Relaxed surfaces of LaSiC6 (P6/mmm)

Miller indices refer to the conventional cell with roughly a = 4.3 Å, c = 12.3 Å. A slab's termination, or an adsorbate's site, needn't be the most stable one. Unless it was free, the lattice is the bulk crystal's, which may come from another functional.

A (0001) slab (12 C, 2 La and 2 Si atoms), relaxed in r2SCAN+D4:
16
Lattice="4.2744 0 0 -2.1372 3.7017 0 0 0 24.7048" pbc="T T F"
C 1.425 0 7.826
C 2.85 0 7.826
C -0.712 1.234 7.826
C 0.712 1.234 7.826
C -1.425 2.468 7.826
C 1.425 2.468 7.826
La 0 0 10.374
Si 2.137 1.234 12.352
Si 0 2.468 12.352
La 0 0 14.331
C 1.425 0 16.879
C 2.85 0 16.879
C -0.712 1.234 16.879
C 0.712 1.234 16.879
C -1.425 2.468 16.879
C 1.425 2.468 16.879

A (11-22) slab (72 C, 12 La and 12 Si atoms), relaxed in r2SCAN+D4 with the first 40 atoms held:
96
Lattice="7.4035 0 0 0 13.0397 0 0 0 27.7547" pbc="T T F"
C 1.234 6.189 11.719
C 3.702 6.189 11.718
C 6.17 6.189 11.719
Si 1.234 10.938 11.858
Si 6.17 10.938 11.858
C 1.234 2.647 11.998
C 3.702 2.647 11.998
C 6.17 2.647 11.998
La 3.702 12.813 12.509
C 0 2.414 12.671
C 2.468 2.414 12.671
C 4.935 2.414 12.671
C 1.234 5.722 13.065
C 3.702 5.722 13.065
C 6.17 5.722 13.065
La 0 8.362 13.227
C 0 5.489 13.737
C 2.468 5.488 13.738
C 4.935 5.488 13.738
Si 2.468 10.237 13.877
Si 4.936 10.237 13.877
C 0 1.947 14.017
C 2.468 1.947 14.017
C 4.935 1.947 14.017
La 0 12.113 14.528
C 1.234 1.713 14.69
C 3.702 1.713 14.69
C 6.17 1.713 14.69
C 0 5.021 15.084
C 2.468 5.021 15.084
C 4.935 5.021 15.084
La 3.702 7.662 15.246
C 1.234 4.788 15.757
C 3.702 4.788 15.757
C 6.17 4.788 15.757
Si 1.234 9.537 15.896
Si 6.17 9.537 15.896
C 1.234 1.246 16.036
C 3.702 1.246 16.036
C 6.17 1.246 16.036
La 4.817 12.943 7.193
Si 1.392 12.708 7.745
C 6.166 1.78 7.974
C 3.712 1.857 7.952
C 1.243 1.513 8.177
C 7.402 2.168 8.541
C 2.488 2.128 8.589
C 4.935 2.257 8.554
La 0.102 9.793 8.862
C 3.706 7.556 9.188
C 1.243 7.675 9.298
C 6.178 7.708 9.307
Si 2.557 11.756 9.732
C 0.008 2.861 9.845
C 2.468 7.107 9.755
C 4.948 7.136 9.765
C 2.477 2.737 9.884
C 4.936 2.754 9.897
C 0.003 7.249 9.883
Si 4.956 11.684 9.937
La 0.023 0.367 10.455
C 3.705 2.815 10.589
C 1.238 2.874 10.584
C 6.171 2.882 10.583
C 2.465 6.421 11.04
C 4.942 6.438 11.044
La 3.658 9.155 11.02
C -0.001 6.471 11.085
C 0.001 0.964 16.67
C 2.461 0.997 16.71
C 4.938 1.014 16.714
La 3.746 11.32 16.735
C 1.233 4.554 17.172
C 3.698 4.62 17.166
C 6.165 4.561 17.17
La 7.381 7.068 17.299
Si 2.448 8.791 17.817
C 7.401 0.186 17.872
C 7.395 4.575 17.91
C 2.467 4.681 17.857
C 4.927 4.698 17.871
C 2.456 0.299 17.99
C 4.935 0.328 18
Si 4.846 8.718 18.022
C 1.226 12.767 18.447
C 6.161 12.8 18.457
C 3.698 12.919 18.566
La 7.301 10.682 18.893
C 2.468 5.178 19.2
C 0.001 5.267 19.213
C 4.915 5.308 19.166
C 6.161 5.922 19.578
C 3.692 5.578 19.803
C 1.238 5.655 19.781
Si 6.012 7.767 20.01
La 2.586 7.532 20.561

A (10-12) slab (48 C, 8 La and 8 Si atoms), relaxed in r2SCAN+D4:
64
Lattice="4.2744 0 0 0 14.3727 0 0 0 27.893" pbc="T T F"
C 0.688 0.423 6.925
C 3.586 0.423 6.925
La 2.137 12.843 6.891
C 1.417 0.945 8.046
C 2.857 0.945 8.046
Si 0 11.517 8.763
C 1.46 6.684 8.878
C 2.814 6.684 8.878
C 0.714 1.096 9.277
C 3.561 1.096 9.277
C 0.717 5.785 9.706
C 3.558 5.785 9.706
La 0 8.598 9.676
Si 2.137 11.175 9.808
C 1.427 1.001 10.499
C 2.847 1.001 10.499
C 1.422 5.069 10.723
C 2.853 5.069 10.723
C 0.712 0.702 11.693
C 3.563 0.702 11.693
C 0.712 4.441 11.79
C 3.563 4.441 11.79
Si 2.137 9.776 11.805
La 0 12.205 11.826
C 1.427 0.227 12.834
C 2.847 0.227 12.834
C 1.427 3.841 12.868
C 2.848 3.841 12.868
Si 0 9.255 12.877
La 2.137 6.841 12.967
C 0.71 3.244 13.949
C 3.564 3.244 13.949
C 0.71 14.061 13.944
C 3.564 14.061 13.944
La 2.137 10.464 14.926
Si 0 8.05 15.016
C 1.427 13.463 15.025
C 2.848 13.463 15.025
C 1.427 2.705 15.059
C 2.847 2.705 15.059
La 0 5.1 16.067
Si 2.137 7.529 16.088
C 0.712 12.863 16.103
C 3.563 12.863 16.103
C 0.712 2.23 16.2
C 3.563 2.23 16.2
C 1.422 12.235 17.17
C 2.853 12.235 17.17
C 1.427 1.931 17.394
C 2.847 1.931 17.394
Si 2.137 6.13 18.085
La 0 8.707 18.217
C 0.717 11.52 18.187
C 3.558 11.52 18.187
C 0.714 1.836 18.616
C 3.561 1.836 18.616
C 1.46 10.621 19.015
C 2.814 10.621 19.015
Si 0 5.787 19.13
C 1.417 1.987 19.847
C 2.857 1.987 19.847
C 0.688 2.509 20.968
C 3.586 2.509 20.968
La 2.137 4.462 21.002

A (11-23) slab (72 C, 12 La and 12 Si atoms), relaxed in r2SCAN+D4 with the first 34 atoms held:
96
Lattice="7.4035 0 0 3.7017 13.8879 0 0 0 27.0148" pbc="T T F"
Si 4.936 10.928 11.612
Si 9.871 10.928 11.612
C 2.468 5.592 12.047
C 4.935 5.592 12.047
C 7.403 5.592 12.047
C 1.234 1.718 12.44
C 3.702 1.718 12.44
C 6.17 1.718 12.44
La 7.403 12.689 12.528
La 3.702 8.18 12.591
C 3.702 5.263 12.679
C 6.17 5.263 12.679
C 8.637 5.263 12.679
C 2.468 1.389 13.072
C 4.935 1.389 13.072
C 7.403 1.389 13.072
Si 6.17 9.941 13.507
Si 8.637 9.941 13.507
C 1.234 4.605 13.943
C 3.702 4.605 13.943
C 6.17 4.605 13.943
C 2.468 0.732 14.336
C 4.935 0.732 14.336
C 7.403 0.731 14.336
La 3.702 11.702 14.424
La 7.403 7.194 14.487
C 2.468 4.276 14.575
C 4.935 4.276 14.575
C 7.403 4.276 14.574
C 1.234 0.403 14.968
C 3.702 0.403 14.968
C 6.17 0.403 14.968
Si 2.468 8.954 15.403
Si 4.936 8.954 15.403
La 8.519 13.605 7.286
Si 5.1 13.288 7.797
C 3.712 1.542 8.322
C 6.166 1.461 8.333
C 1.244 1.163 8.495
C 7.41 7.959 8.473
La 3.805 10.228 8.492
C 2.48 8.097 8.621
C 4.947 8.066 8.608
C 2.489 1.714 8.992
C 4.935 1.849 8.977
C 7.402 1.757 8.951
C 6.173 7.429 8.964
C 8.653 7.458 8.978
C 3.708 7.553 9.121
Si 6.263 12.043 9.611
Si 8.662 11.953 9.818
C 6.17 6.548 10.125
C 8.647 6.57 10.135
C 3.704 6.597 10.19
C 7.412 2.25 10.343
C 2.477 2.126 10.363
C 4.936 2.141 10.379
La 7.36 9.287 10.503
La 3.731 13.578 10.579
C 2.466 6.226 10.774
C 4.944 6.216 10.769
C 7.407 6.221 10.754
C 3.705 2.098 11.072
C 1.238 2.155 11.077
C 6.171 2.162 11.076
C 2.464 3.839 15.938
C 4.934 3.833 15.939
C 7.4 3.897 15.943
C 4.938 13.657 16.241
C 9.863 13.666 16.246
C 7.4 13.662 16.26
La 3.673 6.305 16.436
La 7.447 10.596 16.512
C 6.169 3.853 16.636
C 3.693 3.745 16.672
C 1.225 3.869 16.652
C 3.699 13.285 16.825
C 6.16 13.312 16.88
C 8.637 13.334 16.89
Si 6.145 7.929 17.197
Si 8.544 7.84 17.404
C 3.696 12.33 17.894
C 6.17 4.145 18.038
C 1.213 4.281 18.023
C 6.154 12.424 18.037
C 3.703 4.237 18.064
C 8.634 12.454 18.051
C 4.924 11.786 18.394
C 9.86 11.816 18.406
C 2.458 4.832 18.52
La 3.598 9.654 18.523
C 7.397 11.923 18.542
C 4.939 4.534 18.682
C 7.393 4.452 18.693
Si 2.303 6.594 19.218
La 6.288 6.278 19.729

A (10-13) slab (48 C, 8 La and 8 Si atoms), relaxed in r2SCAN+D4 with the first 27 atoms held:
64
Lattice="4.2744 0 0 2.1372 16.5858 0 0 0 26.2921" pbc="T T F"
C 2.849 14.169 11.14
C 5.699 14.169 11.14
La 4.274 10.625 11.267
La 2.137 5.197 11.359
C 0.712 1.653 11.486
C 3.562 1.653 11.486
Si 4.274 7.498 11.771
C 3.562 13.343 12.057
C 4.987 13.343 12.057
C 1.424 0.827 12.403
C 2.85 0.827 12.403
C 2.85 12.517 12.973
C 5.699 12.517 12.973
C 0.712 0.001 13.319
C 3.562 0.001 13.319
Si 4.274 5.846 13.604
C 3.562 11.691 13.889
C 4.987 11.691 13.889
La 2.137 8.146 14.017
La 4.274 2.719 14.108
C 3.562 15.76 14.236
C 4.987 15.76 14.236
Si 2.137 5.019 14.521
C 1.425 10.864 14.806
C 2.849 10.864 14.806
C 2.85 14.934 15.152
C 5.699 14.934 15.152
La 2.137 12.857 7.168
C 3.589 14.776 7.605
C 4.96 14.776 7.605
Si 4.274 10.802 8.204
C 0.687 5.304 8.345
C 3.588 5.304 8.345
La 4.274 7.622 8.527
C 1.421 4.192 8.814
C 2.854 4.192 8.814
C 2.854 14.983 8.826
C 5.695 14.983 8.826
Si 2.137 9.976 9.005
C 0.712 3.25 9.618
C 3.562 3.25 9.618
C 3.563 14.728 10.043
C 4.986 14.728 10.043
C 1.427 2.429 10.536
C 2.847 2.429 10.536
Si 2.137 8.353 10.825
C 3.564 10.055 15.734
C 4.985 10.055 15.734
C 3.565 14.126 16.096
C 4.984 14.126 16.096
Si 2.137 3.326 16.486
La 2.137 0.249 16.723
C 1.423 9.23 16.654
C 2.852 9.23 16.654
La 4.274 5.595 16.975
Si 4.274 2.335 17.108
C 2.833 13.36 17.069
C 5.716 13.36 17.069
C 3.559 8.333 17.512
C 4.99 8.333 17.512
C 3.652 12.641 17.943
C 4.897 12.641 17.943
C 1.463 7.294 18.148
C 2.811 7.294 18.148
